Relaxed structures from a DFT study of the reaction C4H12NOSi* + H* → C4H13NOSi at a full inhibitor layer of bis(dimethylamino)dimethylsilane (bound by SiMe2(NMe2)2 + H* → SiC4H12N* + C2H7N; 2.1 per nm²) on amorphous SiO2 with 4.1 OH per nm²

They can include metastable forms and reference structures, such as a clean host or a free molecule. Learned potentials proposed many of the starting structures, and made any amorphous part.

A slab (C8H32N2O59Si31), relaxed in r2SCAN+rVV10 with the first 34 atoms held:
132
Lattice="12.0481 0 0 -0.1842 12.0409 0 0 0 30" pbc="T T F"
H 6.495 8.504 6
H 1.397 2.37 6.221
H 5.891 4.253 6.189
H 11.44 11.547 6.235
O 0.269 11.591 6.618
O 0.771 2.226 6.933
O 8.161 3.645 7.092
H 10.633 4.226 7.212
Si 6.606 3.958 7.436
Si 6.571 8.685 7.449
Si 0.771 0.764 7.654
O 7.192 10.182 7.744
H 2.94 4.14 7.884
Si 9.444 3.98 8.027
O 5.941 2.668 8.148
O 7.549 7.546 8.092
O 5.076 8.57 8.086
O 2.237 0.405 8.21
O 6.488 5.182 8.481
O 9.145 0.083 8.704
O 11.695 0.874 8.784
O 9.067 5.368 8.81
O 3.884 10.753 8.875
O 9.703 2.679 8.951
Si 7.654 6.183 8.968
Si 7.948 10.878 9.001
Si 3.326 0.06 9.346
Si 10.2 1.178 9.301
Si 4.285 9.267 9.312
O 8.806 9.659 9.647
O 2.968 8.441 9.835
O 6.863 11.426 10.101
O 5.329 9.28 10.562
O 2.308 11.819 10.685
Si 3.026 4.296 9.332
O 3.059 5.894 9.445
O 4.472 1.16 9.657
Si 5.37 2.508 9.668
O 4.389 3.738 9.993
O 1.816 3.626 10.181
O 7.279 6.375 10.534
Si 2.879 7.016 10.559
O 6.53 2.61 10.806
O 10.335 1.076 10.9
O 1.434 6.786 11.247
Si 9.182 9.452 11.211
O 11.707 3.255 11.507
O 10.67 9.952 11.513
O 4.148 7.036 11.579
O 8.986 7.915 11.61
Si 1.266 3.311 11.674
Si 7.101 11.482 11.712
O 9.037 3.169 11.775
Si 10.442 2.344 11.914
Si 7.665 7.045 11.944
Si 4.984 8.402 11.918
O 7.966 0.851 12.042
Si 7.607 2.423 12.008
Si 1.979 0.274 12.133
O 8.148 10.322 12.105
O 1.926 1.913 12.222
O 0.299 11.78 12.325
O 6.419 7.946 12.508
O 1.579 4.583 12.672
Si 1.114 6.149 12.7
O 5.856 11.346 12.741
Si 11.407 10.573 12.806
O 4.009 9.243 12.892
O 8.017 6.001 13.136
O 11.606 6.331 13.134
O 2.699 11.576 13.267
O 10.737 1.819 13.4
O 0.243 9.339 13.379
O 7.117 2.775 13.51
O 1.907 7.134 13.733
H 4.903 6.181 13.817
O 10.345 11.221 13.855
Si 3.351 10.262 13.972
H 5.439 4.548 14.201
O 9.539 7.815 14.324
Si 1.135 8.428 14.381
H 7.903 10.234 14.441
Si 5.932 11.337 14.4
Si 10.3 0.69 14.47
Si 10.905 6.894 14.502
C 4.964 5.441 14.615
Si 8.614 6.443 14.591
O 8.742 0.948 14.786
Si 7.417 1.89 14.875
H 3.935 5.194 14.885
O 2.296 9.423 14.901
O 7.078 10.331 14.929
O 4.522 10.761 14.949
O 6.208 0.804 14.961
O 9.989 5.642 15.087
O 0.007 7.703 15.347
O 7.459 6.504 15.676
O 11.199 0.843 15.782
Si 5.9 6.103 16.064
H 5.111 8.432 16.087
H 1.722 1.236 16.227
O 7.547 2.826 16.151
H 6.958 3.595 16.422
H 2.78 12.035 16.44
H 10.386 9.808 16.505
H 4.281 3.82 16.745
C 5.131 7.613 16.809
C 2.079 0.451 16.896
H 4.104 7.422 17.128
H 9.1 10.88 17.061
N 0.858 11.493 17.101
N 6.094 4.791 17.211
Si 11.27 12.028 17.175
C 10.129 10.563 17.252
H 2.21 9.94 17.479
C 4.892 4.06 17.615
H 5.699 7.962 17.674
H 2.404 0.921 17.839
C 1.316 10.388 17.923
H 7.866 5.569 18.035
H 0.549 9.614 17.985
H 5.18 3.118 18.09
H 10.143 10.085 18.234
H 4.279 4.627 18.33
C 6.969 5.043 18.359
C 11.121 1.196 18.549
H 10.097 1.575 18.492
H 11.792 2.054 18.47
H 7.275 4.091 18.801
H 1.577 10.697 18.949
H 6.468 5.637 19.134
H 11.264 0.746 19.534

A slab (C12H45N3O60Si32), relaxed in r2SCAN+rVV10 with the first 34 atoms held:
152
Lattice="12.0481 0 0 -0.1842 12.0409 0 0 0 30" pbc="T T F"
H 6.495 8.504 6
H 1.397 2.37 6.221
H 5.891 4.253 6.189
H 11.44 11.547 6.235
O 0.269 11.591 6.618
O 0.771 2.226 6.933
O 8.161 3.645 7.092
H 10.633 4.226 7.212
Si 6.606 3.958 7.436
Si 6.571 8.685 7.449
Si 0.771 0.764 7.654
O 7.192 10.182 7.744
H 2.94 4.14 7.884
Si 9.444 3.98 8.027
O 5.941 2.668 8.148
O 7.549 7.546 8.092
O 5.076 8.57 8.086
O 2.237 0.405 8.21
O 6.488 5.182 8.481
O 9.145 0.083 8.704
O 11.695 0.874 8.784
O 9.067 5.368 8.81
O 3.884 10.753 8.875
O 9.703 2.679 8.951
Si 7.654 6.183 8.968
Si 7.948 10.878 9.001
Si 3.326 0.06 9.346
Si 10.2 1.178 9.301
Si 4.285 9.267 9.312
O 8.806 9.659 9.647
O 2.968 8.441 9.835
O 6.863 11.426 10.101
O 5.329 9.28 10.562
O 2.308 11.819 10.685
Si 3.019 4.291 9.333
O 3.049 5.89 9.445
O 4.475 1.159 9.659
Si 5.368 2.509 9.666
O 4.383 3.735 9.994
O 1.808 3.616 10.177
O 7.278 6.383 10.531
Si 2.877 7.014 10.557
O 6.541 2.619 10.792
O 10.34 1.081 10.906
Si 9.18 9.456 11.211
O 1.436 6.791 11.25
O 10.667 9.968 11.501
O 11.721 3.241 11.554
O 4.154 7.03 11.57
O 8.987 7.92 11.619
Si 1.284 3.307 11.684
Si 7.097 11.484 11.711
O 9.048 3.162 11.804
Si 10.45 2.33 11.943
Si 7.665 7.047 11.941
Si 4.983 8.398 11.915
O 7.963 0.854 12.033
Si 7.606 2.426 12.002
Si 1.987 0.278 12.133
O 8.144 10.323 12.107
O 1.956 1.915 12.225
O 0.295 11.81 12.322
O 6.419 7.946 12.51
O 1.614 4.586 12.661
Si 1.129 6.141 12.703
O 5.85 11.351 12.736
Si 11.411 10.592 12.79
O 4.006 9.233 12.889
O 8.007 5.98 13.116
O 11.616 6.304 13.129
O 0.266 9.364 13.341
O 2.7 11.564 13.259
O 10.734 1.815 13.446
O 7.082 2.778 13.492
O 1.907 7.141 13.732
H 4.952 6.162 13.779
O 10.343 11.225 13.843
Si 3.348 10.252 13.968
H 5.372 4.511 14.217
O 9.529 7.765 14.33
Si 1.128 8.44 14.358
H 7.879 10.223 14.397
Si 5.918 11.342 14.394
Si 10.257 0.672 14.492
Si 10.912 6.864 14.495
C 4.947 5.443 14.597
Si 8.613 6.39 14.573
O 8.692 0.949 14.75
Si 7.374 1.897 14.86
H 3.898 5.268 14.85
O 2.29 9.422 14.901
O 7.08 10.35 14.92
O 4.521 10.746 14.945
O 6.167 0.811 14.956
O 9.998 5.581 15.04
H 11.601 3.934 15.22
O -0.021 7.74 15.305
O 7.476 6.415 15.678
O 0.315 3.891 15.807
O 11.054 0.769 15.88
H 1.504 1.054 16.005
Si 5.893 6.084 16.049
O 7.519 2.837 16.13
H 5.256 8.457 16.055
H 10.388 9.587 16.104
H 2.547 11.815 16.103
H 6.932 3.6 16.43
C 1.936 0.287 16.649
H 4.273 3.763 16.622
H 9.028 10.522 16.728
C 5.194 7.636 16.773
H 2.178 5.824 16.869
C 10.065 10.229 16.922
H 4.145 7.512 17.051
N 0.739 11.379 17.077
Si 11.109 11.753 17.136
N 6.031 4.774 17.206
H 1.61 7.458 17.222
H 9.574 4.556 17.337
H 9.99 2.862 17.44
Si -0.03 4.248 17.389
H 2.418 0.787 17.502
C 4.825 4.01 17.529
H 2.11 9.857 17.536
C 1.602 6.422 17.58
N 0.248 5.925 17.678
H 5.749 7.944 17.662
C 10.256 3.852 17.813
H 10.052 9.635 17.839
H 5.103 3.071 18.017
H 2.217 3.425 17.993
H 11.354 7.775 17.951
C 1.275 10.396 17.999
H 4.16 4.56 18.208
H 7.657 5.693 18.18
H 1.018 2.196 18.34
H 0.514 9.661 18.27
C 1.208 3.267 18.377
C 6.803 5.06 18.419
C 11.431 6.795 18.437
H 2.131 6.41 18.548
H 10.426 6.378 18.503
C 10.718 0.494 18.729
H 9.64 0.675 18.699
H 7.183 4.128 18.845
H 10.076 3.864 18.891
H 1.652 10.854 18.927
H 11.208 1.433 18.978
H 6.191 5.565 19.177
H 1.196 3.581 19.425
H 11.795 6.962 19.464
H 10.723 11.833 19.548
